Relaxed surfaces of PtSbTe (P213)

Miller indices refer to the conventional cell with roughly a = 6.6 Å. A slab's termination, or an adsorbate's site, needn't be the most stable one. Unless it was free, the lattice is the bulk crystal's, which may come from another functional.

A (100) slab with C added as an adsorbate (1 C, 8 Pt, 8 Sb and 8 Te atoms), relaxed in RPBE with the first 16 atoms held:
25
Lattice="6.6908 0 0 0 6.6908 0 0 0 26.0195" pbc="T T F"
Sb 2.414 1.088 5.881
Te 0.941 4.358 5.904
Pt 0.116 0.129 6.924
Pt 3.313 3.415 6.899
Sb 5.876 2.601 7.441
Te 4.17 5.97 7.422
Te 2.463 2.344 9.288
Sb 0.874 5.714 9.274
Pt 6.659 3.247 10.063
Pt 3.316 6.523 10.168
Te 5.855 0.706 10.945
Sb 4.173 4.048 10.899
Sb 2.518 0.703 12.621
Te 0.836 4.051 12.574
Pt 3.375 3.178 13.352
Pt 0.032 6.593 13.456
Sb 5.829 2.351 14.19
Te 4.176 5.693 14.32
Te 2.456 2.533 15.927
Sb 0.678 5.94 16.073
Pt 6.651 3.338 16.514
Pt 3.208 6.674 16.713
C 5.165 3.352 17.723
Te 5.308 1.194 18.042
Sb 3.312 4.385 18.047

A (100) slab with C added as an adsorbate (1 C, 8 Pt, 8 Sb and 8 Te atoms), relaxed in RPBE with the first 16 atoms held:
25
Lattice="6.6908 0 0 0 6.6908 0 0 0 26.0195" pbc="T T F"
Sb 2.414 1.088 5.881
Te 0.941 4.358 5.904
Pt 0.116 0.129 6.924
Pt 3.313 3.415 6.899
Sb 5.876 2.601 7.441
Te 4.17 5.97 7.422
Te 2.463 2.344 9.288
Sb 0.874 5.714 9.274
Pt 6.659 3.247 10.063
Pt 3.316 6.523 10.168
Te 5.855 0.706 10.945
Sb 4.173 4.048 10.899
Sb 2.518 0.703 12.621
Te 0.836 4.051 12.574
Pt 3.375 3.178 13.352
Pt 0.032 6.593 13.456
Sb 5.817 2.341 14.208
Te 4.267 5.695 14.284
Te 2.524 2.649 16.01
Sb 0.973 5.825 16.013
Pt 6.672 3.339 16.492
Pt 3.391 0.205 16.576
C 6.347 6.376 17.576
Sb 4.825 4.87 17.758
Te 5.408 1.493 17.915

A (100) slab with C added as an adsorbate (1 C, 8 Pt, 8 Sb and 8 Te atoms), relaxed in RPBE with the first 16 atoms held:
25
Lattice="6.6908 0 0 0 6.6908 0 0 0 26.0195" pbc="T T F"
Sb 2.414 1.088 5.881
Te 0.941 4.358 5.904
Pt 0.116 0.129 6.924
Pt 3.313 3.415 6.899
Sb 5.876 2.601 7.441
Te 4.17 5.97 7.422
Te 2.463 2.344 9.288
Sb 0.874 5.714 9.274
Pt 6.659 3.247 10.063
Pt 3.316 6.523 10.168
Te 5.855 0.706 10.945
Sb 4.173 4.048 10.899
Sb 2.518 0.703 12.621
Te 0.836 4.051 12.574
Pt 3.375 3.178 13.352
Pt 0.032 6.593 13.456
Sb 5.845 2.355 14.235
Te 4.195 5.695 14.256
Te 2.468 2.537 16.016
Sb 0.75 5.932 16.009
Pt 3.235 0.039 16.683
Pt 6.581 3.33 16.652
Te 5.669 0.86 17.671
C 5.409 4.227 17.766
Sb 3.368 4.498 18.13

A (100) slab (8 Pt, 8 Sb and 8 Te atoms), relaxed in RPBE with the first 16 atoms held:
24
Lattice="6.6908 0 0 0 6.6908 0 0 0 26.0195" pbc="T T F"
Sb 2.414 1.088 5.881
Te 0.941 4.358 5.904
Pt 0.116 0.129 6.924
Pt 3.313 3.415 6.899
Sb 5.876 2.601 7.441
Te 4.17 5.97 7.422
Te 2.463 2.344 9.288
Sb 0.874 5.714 9.274
Pt 6.659 3.247 10.063
Pt 3.316 6.523 10.168
Te 5.855 0.706 10.945
Sb 4.173 4.048 10.899
Sb 2.518 0.703 12.621
Te 0.836 4.051 12.574
Pt 3.375 3.178 13.352
Pt 0.032 6.593 13.456
Sb 5.817 2.368 14.248
Te 4.23 5.69 14.23
Te 2.522 2.622 16.092
Sb 0.813 5.946 16.077
Pt 3.375 0.07 16.622
Pt 6.578 3.474 16.602
Te 5.748 1.009 17.618
Sb 4.274 4.432 17.639

A (100) slab with CH3 added as an adsorbate (1 C, 3 H, 8 Pt, 8 Sb and 8 Te atoms), relaxed in RPBE with the first 16 atoms held:
28
Lattice="6.6908 0 0 0 6.6908 0 0 0 26.0195" pbc="T T F"
Sb 2.414 1.088 5.881
Te 0.941 4.358 5.904
Pt 0.116 0.129 6.924
Pt 3.313 3.415 6.899
Sb 5.876 2.601 7.441
Te 4.17 5.97 7.422
Te 2.463 2.344 9.288
Sb 0.874 5.714 9.274
Pt 6.659 3.247 10.063
Pt 3.316 6.523 10.168
Te 5.855 0.706 10.945
Sb 4.173 4.048 10.899
Sb 2.518 0.703 12.621
Te 0.836 4.051 12.574
Pt 3.375 3.178 13.352
Pt 0.032 6.593 13.456
Sb 5.817 2.363 14.247
Te 4.22 5.692 14.199
Te 2.434 2.56 16.147
Sb 0.785 5.915 16.103
Pt 6.568 3.414 16.688
Pt 3.286 0.092 16.753
Sb 4.236 4.421 17.525
Te 5.728 0.965 17.68
C 3.739 3.937 19.616
H 3.996 2.895 19.834
H 2.667 4.114 19.755
H 4.323 4.618 20.248

A (100) slab with CH3 added as an adsorbate (1 C, 3 H, 8 Pt, 8 Sb and 8 Te atoms), relaxed in RPBE with the first 16 atoms held:
28
Lattice="6.6908 0 0 0 6.6908 0 0 0 26.0195" pbc="T T F"
Sb 2.414 1.088 5.881
Te 0.941 4.358 5.904
Pt 0.116 0.129 6.924
Pt 3.313 3.415 6.899
Sb 5.876 2.601 7.441
Te 4.17 5.97 7.422
Te 2.463 2.344 9.288
Sb 0.874 5.714 9.274
Pt 6.659 3.247 10.063
Pt 3.316 6.523 10.168
Te 5.855 0.706 10.945
Sb 4.173 4.048 10.899
Sb 2.518 0.703 12.621
Te 0.836 4.051 12.574
Pt 3.375 3.178 13.352
Pt 0.032 6.593 13.456
Sb 5.818 2.361 14.216
Te 4.208 5.739 14.286
Te 2.543 2.534 16.032
Sb 0.823 5.832 16.017
Pt 6.625 3.362 16.583
Pt 3.363 6.58 16.772
Te 5.852 0.904 17.599
Sb 4.318 4.2 17.671
C 2.695 0.185 18.798
H 2.257 1.186 18.894
H 1.944 6.124 19.067
H 3.544 0.101 19.49
